Relaxed structures: Pm-3m BaMoO3(100) on I-4 Zr3Te(100)

4 cells of BaMoO3(100) on 1 of Zr3Te(100), with [011] along [001]; the film is strained by −0.3% and −0.9% in the plane and +0.6% along its normal. The learned potential PET-MAD placed the film on the substrate, for up to three pairs of terminations. DFT then relaxed up to 6 Å on each side of the interface, with the rest of the substrate held and the rest of the film rigid, and the same atoms of each slab alone.

The interface (12 Ba, 12 Mo, 36 O, 12 Te and 36 Zr atoms), relaxed in r2SCAN+rVV10:
108
Lattice="5.649 0 0 0 11.3652 0 0 0 40.96" pbc="T T F"
Zr 1.402 6.014 6.601
Te 4.211 5.896 6.837
Zr 2.754 8.556 6.981
Zr 0.042 2.401 7.361
Te 1.105 10.938 7.696
Zr 2.689 3.625 8.012
Zr 5.635 8.117 8.264
Zr 3.966 11.13 8.769
Zr 0.165 4.78 9.259
Zr 2.712 6.822 9.398
Zr 1.472 1.55 10.04
Te 4.326 2.397 9.994
Zr 1.541 9.754 10.49
Te 4.376 8.969 10.748
Zr 2.6 4.495 11.309
Zr 0.235 6.626 11.557
Zr 4.114 0.216 11.942
Zr 0.075 3.214 12.451
Te 1.282 0.367 12.739
Zr 2.75 7.799 12.804
Zr 5.574 9.249 13.548
Te 4.106 5.316 13.613
Zr 2.899 2.469 13.901
Zr 1.289 5.466 14.41
Zr 3.04 10.431 14.847
Zr 5.433 1.17 15.083
Te 1.543 8.087 15.65
Zr 4.36 7.29 15.801
Zr 4.36 4.075 16.234
Te 1.543 3.278 16.384
Zr 5.433 10.195 16.952
Zr 3.04 0.935 17.188
Zr 1.236 5.894 17.609
Zr 2.91 8.904 18.117
Te 4.03 6.084 18.405
Zr 5.556 2.089 18.457
Zr 2.724 3.553 19.169
Te 1.301 10.986 19.338
Zr 0.081 8.106 19.565
Zr 4.154 11.148 20.117
Zr 0.098 4.681 20.392
Zr 2.523 6.702 20.811
Te 4.274 2.327 21.234
Zr 1.359 1.61 21.614
Te 4.173 8.933 21.817
Zr 1.38 9.951 22.138
Zr 2.564 4.265 22.588
Zr 5.537 6.437 22.902
Mo 5.431 3.454 23.449
O 1.536 2.284 23.622
Mo 2.832 0.588 24.084
O 1.098 4.942 24.076
O 4.096 4.915 24.073
Mo 2.619 6.409 24.086
O 4.199 1.988 24.162
O 1.297 10.508 24.16
O 1.095 7.644 24.325
Mo 5.375 9.154 24.278
O 4.096 10.578 24.322
O 4.106 7.625 24.386
O 2.608 0.7 26.21
Ba 5.528 0.709 26.151
Ba 2.703 3.456 26.154
Ba 2.626 9.147 26.244
O 2.623 6.243 26.321
Ba 5.469 6.219 26.348
O 5.527 9.191 26.342
O 5.548 3.467 26.386
Mo 2.659 0.629 28.277
O 1.256 2.041 28.305
O 4.08 2.039 28.273
Mo 5.495 3.443 28.288
O 1.256 4.871 28.336
O 4.068 4.863 28.305
Mo 2.655 6.294 28.303
O 1.243 7.725 28.303
O 4.067 7.728 28.281
Mo 5.485 9.162 28.299
O 1.252 10.576 28.296
O 4.074 10.58 28.26
O 2.665 0.622 30.284
Ba 5.486 0.62 30.285
Ba 2.662 3.461 30.285
O 5.489 3.464 30.284
O 2.665 6.305 30.284
Ba 5.486 6.302 30.285
Ba 2.662 9.143 30.285
O 5.489 9.146 30.284
Mo 2.663 0.62 32.327
O 1.252 2.041 32.346
O 4.076 2.04 32.346
Mo 5.487 3.462 32.327
O 1.252 4.881 32.346
O 4.076 4.882 32.346
Mo 2.663 6.303 32.327
O 1.252 7.724 32.346
O 4.076 7.723 32.346
Mo 5.487 9.144 32.327
O 1.252 10.564 32.346
O 4.076 10.565 32.346
O 2.663 0.617 34.348
Ba 5.49 0.622 34.277
Ba 2.665 3.463 34.277
O 5.487 3.458 34.348
O 2.663 6.299 34.348
Ba 5.49 6.304 34.277
Ba 2.665 9.146 34.277
O 5.487 9.141 34.348

The slab of I-4 Zr3Te(100) alone (12 Te and 36 Zr atoms), relaxed in r2SCAN+rVV10:
48
Lattice="5.649 0 0 0 11.3652 0 0 0 30.24" pbc="T T F"
Zr 1.402 6.014 7.175
Te 4.211 5.896 7.41
Zr 2.754 8.556 7.554
Zr 0.042 2.401 7.934
Te 1.105 10.938 8.27
Zr 2.689 3.625 8.585
Zr 5.635 8.117 8.837
Zr 3.966 11.13 9.342
Zr 0.165 4.78 9.832
Zr 2.712 6.822 9.971
Zr 1.472 1.55 10.613
Te 4.326 2.397 10.567
Zr 1.541 9.754 11.063
Te 4.376 8.969 11.321
Zr 2.6 4.495 11.883
Zr 0.235 6.626 12.131
Zr 4.114 0.216 12.516
Zr 0.075 3.214 13.024
Te 1.282 0.367 13.312
Zr 2.75 7.799 13.377
Zr 5.574 9.249 14.122
Te 4.106 5.316 14.187
Zr 2.899 2.469 14.475
Zr 1.289 5.466 14.983
Zr 3.04 10.431 15.42
Zr 5.433 1.17 15.656
Te 1.543 8.087 16.224
Zr 4.36 7.29 16.374
Zr 4.36 4.075 16.807
Te 1.543 3.278 16.958
Zr 5.433 10.195 17.525
Zr 3.04 0.935 17.761
Zr 1.249 5.902 18.178
Zr 2.892 8.905 18.682
Te 4.067 6.098 18.976
Zr 5.59 2.093 19.058
Te 1.259 10.951 19.827
Zr 2.833 3.579 19.857
Zr 0.011 8.19 20.237
Zr 4.095 11.114 20.681
Zr 0.143 4.793 21.03
Zr 2.701 7.037 21.382
Zr 1.63 1.61 21.786
Te 4.473 2.265 22.109
Zr 1.635 9.759 22.388
Zr 2.909 4.605 22.817
Te 4.433 9.241 22.946
Zr 0.114 6.706 23.072

The strained slab of Pm-3m BaMoO3(100) alone (12 Ba, 12 Mo and 36 O atoms), relaxed in r2SCAN+rVV10:
60
Lattice="5.649 0 0 0 11.3652 0 0 0 24" pbc="T T F"
O 1.27 2.051 6.98
O 4.094 2.052 6.98
O 1.27 4.893 6.98
O 4.094 4.893 6.98
O 1.27 7.734 6.98
O 4.094 7.734 6.98
O 1.27 10.576 6.98
O 4.094 10.575 6.98
Mo 2.682 0.631 7.057
Mo 5.506 3.472 7.057
Mo 2.682 6.314 7.057
Mo 5.506 9.155 7.057
Ba 5.506 0.631 8.939
Ba 2.682 3.472 8.939
Ba 5.506 6.314 8.939
Ba 2.682 9.155 8.939
O 2.682 0.631 9.009
O 5.506 3.472 9.009
O 2.682 6.313 9.009
O 5.506 9.155 9.009
Mo 2.682 0.631 11.02
O 1.27 2.051 11.008
O 4.094 2.051 11.008
Mo 5.506 3.472 11.02
O 1.27 4.893 11.008
O 4.094 4.893 11.008
Mo 2.682 6.313 11.02
O 1.27 7.734 11.008
O 4.094 7.734 11.008
Mo 5.506 9.155 11.02
O 1.27 10.575 11.008
O 4.094 10.575 11.008
O 2.683 0.632 12.998
Ba 5.505 0.629 12.999
Ba 2.68 3.47 12.999
O 5.508 3.473 12.998
O 2.683 6.315 12.998
Ba 5.505 6.312 12.999
Ba 2.68 9.153 12.999
O 5.508 9.156 12.998
Mo 2.681 0.63 15.041
Mo 5.506 3.471 15.041
Mo 2.681 6.312 15.041
Mo 5.506 9.154 15.041
O 4.095 2.05 15.061
O 1.27 2.051 15.06
O 1.27 4.891 15.061
O 4.095 4.892 15.06
O 1.27 7.733 15.06
O 4.095 7.732 15.061
O 1.27 10.574 15.061
O 4.095 10.575 15.06
Ba 5.508 0.631 16.991
Ba 2.684 3.473 16.991
Ba 5.508 6.314 16.991
Ba 2.684 9.155 16.991
O 2.681 0.626 17.062
O 5.506 3.468 17.062
O 2.681 6.309 17.062
O 5.506 9.15 17.062

The interface (12 Ba, 12 Mo, 36 O, 12 Te and 36 Zr atoms), relaxed in r2SCAN+rVV10:
108
Lattice="5.649 0 0 0 11.3652 0 0 0 43.2" pbc="T T F"
Zr 0.095 2.24 7.588
Te 1.319 10.825 7.888
Zr 2.727 3.932 8.212
Zr 0.145 7.932 8.567
Zr 4.163 11.161 8.91
Zr 0.166 4.798 9.353
Zr 2.701 6.817 9.634
Zr 1.487 1.575 10.14
Te 4.32 2.414 10.099
Zr 1.484 9.718 10.69
Te 4.334 8.975 10.838
Zr 2.589 4.487 11.431
Zr 0.215 6.643 11.649
Zr 4.118 0.241 12.032
Zr 0.033 3.177 12.604
Te 1.282 0.367 12.869
Zr 2.75 7.799 12.934
Te 4.106 5.316 13.744
Zr 5.574 9.249 13.679
Zr 2.899 2.469 14.032
Zr 1.289 5.466 14.54
Zr 3.04 10.431 14.977
Zr 5.433 1.17 15.213
Te 1.543 8.087 15.781
Zr 4.36 7.29 15.931
Zr 4.36 4.075 16.364
Te 1.543 3.278 16.515
Zr 5.433 10.195 17.082
Zr 3.04 0.935 17.318
Zr 1.289 5.899 17.755
Zr 2.899 8.896 18.264
Zr 5.569 2.056 18.612
Te 4.106 6.049 18.552
Zr 2.661 3.621 19.276
Te 1.298 10.952 19.493
Zr 0.081 8.118 19.719
Zr 4.101 11.102 20.416
Zr 0.213 4.795 20.68
Zr 2.555 6.681 20.832
Te 4.229 2.571 21.294
Zr 1.47 1.725 21.571
Te 4.272 8.552 22.181
Zr 1.594 9.513 22.185
Te 5.255 0.104 23.017
Zr 2.65 4.453 23.034
Zr 0.532 6.671 23.247
Zr 5.447 3.274 23.896
Zr 2.133 0.353 24.454
O 0.969 4.95 24.696
Mo 1.92 8.845 25.011
O 3.768 4.292 25.103
Mo 4.582 6.126 25.213
O 3.183 7.389 25.169
Mo 2.046 3.112 25.318
O 0.398 7.58 25.277
O 3.378 10.234 25.453
Mo 4.813 0.323 25.586
O 0.521 1.784 25.568
O 0.777 10.405 25.597
O 3.218 1.567 25.845
Ba 1.879 6.079 27.383
Ba 4.752 8.833 27.412
O 1.917 3.359 27.53
O 4.745 6.022 27.49
O 4.779 0.284 27.635
Ba 4.733 3.187 27.574
O 1.94 8.826 27.69
Ba 1.921 0.274 27.751
Mo 4.752 0.329 29.607
O 0.515 1.784 29.569
O 3.345 1.785 29.568
Mo 1.921 3.226 29.557
O 0.508 4.62 29.569
O 3.336 4.623 29.564
Mo 4.747 6.022 29.563
O 0.516 7.422 29.57
O 3.337 7.428 29.576
Mo 1.928 8.831 29.584
O 0.505 10.254 29.63
O 3.342 10.262 29.619
Ba 1.923 0.338 31.574
O 4.751 0.34 31.574
O 1.926 3.182 31.574
Ba 4.748 3.179 31.574
Ba 1.923 6.02 31.574
O 4.751 6.023 31.574
O 1.926 8.864 31.574
Ba 4.748 8.861 31.574
Mo 4.749 0.338 33.616
O 0.513 1.758 33.636
O 3.338 1.759 33.635
Mo 1.925 3.179 33.616
O 0.513 4.6 33.635
O 3.338 4.599 33.636
Mo 4.749 6.021 33.616
O 0.513 7.441 33.636
O 3.338 7.442 33.635
Mo 1.925 8.862 33.616
O 0.513 10.283 33.635
O 3.338 10.282 33.636
Ba 1.927 0.34 35.566
O 4.749 0.335 35.637
O 1.925 3.176 35.637
Ba 4.751 3.181 35.566
Ba 1.927 6.022 35.566
O 4.749 6.017 35.637
O 1.925 8.859 35.637
Ba 4.751 8.864 35.566

The slab of I-4 Zr3Te(100) alone (12 Te and 36 Zr atoms), relaxed in r2SCAN+rVV10:
48
Lattice="5.649 0 0 0 11.3652 0 0 0 30.24" pbc="T T F"
Zr 0.095 2.24 6.763
Te 1.319 10.825 7.062
Zr 2.727 3.932 7.386
Zr 0.145 7.932 7.742
Zr 4.163 11.161 8.084
Zr 0.166 4.798 8.527
Zr 2.701 6.817 8.809
Zr 1.487 1.575 9.314
Te 4.32 2.414 9.273
Zr 1.484 9.718 9.864
Te 4.334 8.975 10.012
Zr 2.589 4.487 10.605
Zr 0.215 6.643 10.823
Zr 4.118 0.241 11.206
Zr 0.033 3.177 11.778
Te 1.282 0.367 12.043
Zr 2.75 7.799 12.108
Te 4.106 5.316 12.918
Zr 5.574 9.249 12.853
Zr 2.899 2.469 13.206
Zr 1.289 5.466 13.714
Zr 3.04 10.431 14.152
Zr 5.433 1.17 14.387
Te 1.543 8.087 14.955
Zr 4.36 7.29 15.105
Zr 4.36 4.075 15.538
Te 1.543 3.278 15.689
Zr 5.433 10.195 16.257
Zr 3.04 0.935 16.492
Zr 1.289 5.899 16.929
Zr 2.899 8.896 17.438
Zr 5.6 2.037 17.737
Te 4.106 6.049 17.726
Zr 2.774 3.573 18.455
Te 1.29 10.944 18.629
Zr 0.043 8.141 19.035
Zr 4.142 10.975 19.542
Zr 0.278 4.729 19.747
Zr 2.673 6.949 20.104
Te 4.43 2.37 20.449
Zr 1.581 1.585 20.74
Zr 1.454 9.823 21.326
Zr 2.768 4.436 21.757
Te 4.296 8.951 21.764
Zr 0.262 6.479 21.962
Zr 4.12 0.506 22.558
Zr 0.182 3.343 22.786
Te 1.274 0.52 23.532

The slab of I-4 Zr3Te(100) alone (12 Te and 36 Zr atoms), relaxed in r2SCAN+rVV10:
48
Lattice="5.649 0 0 0 11.3652 0 0 0 30.24" pbc="T T F"
Zr 2.995 10.368 7.175
Te 1.529 7.871 7.272
Zr 5.625 1.153 7.4
Zr 4.368 7.285 7.842
Te 1.676 3.407 8.184
Zr 4.484 4.068 8.437
Zr 5.558 10.129 8.889
Zr 3.006 0.897 9.206
Zr 1.305 5.983 9.543
Zr 2.88 8.875 9.996
Zr 5.643 2.107 10.411
Te 4.13 6.099 10.406
Zr 2.779 3.608 11.194
Te 1.29 10.957 11.28
Zr 0.07 8.172 11.561
Zr 4.117 11.121 12.091
Zr 0.216 4.748 12.483
Zr 2.609 6.853 12.719
Te 4.367 2.404 13.287
Zr 1.535 1.607 13.437
Zr 1.535 9.758 13.87
Te 4.367 8.961 14.02
Zr 2.609 4.512 14.588
Zr 0.216 6.617 14.824
Zr 4.114 0.216 15.261
Zr 0.075 3.214 15.77
Te 1.282 0.367 16.058
Zr 2.75 7.799 16.122
Te 4.106 5.316 16.932
Zr 5.574 9.249 16.867
Zr 2.899 2.469 17.22
Zr 1.289 5.466 17.729
Zr 3.017 10.389 18.116
Zr 5.42 1.181 18.358
Te 1.507 8.055 18.973
Zr 4.327 7.273 19.198
Zr 4.295 4.104 19.601
Te 1.498 3.298 19.661
Zr 5.499 10.273 20.252
Zr 2.954 0.895 20.392
Zr 1.094 5.863 20.972
Zr 2.827 8.955 21.419
Zr 5.498 2.07 21.655
Te 3.894 6.075 21.958
Zr 2.905 3.272 22.323
Zr 5.555 8.397 22.56
Te 1.315 11.109 22.83
Zr 4.154 11.132 23.031
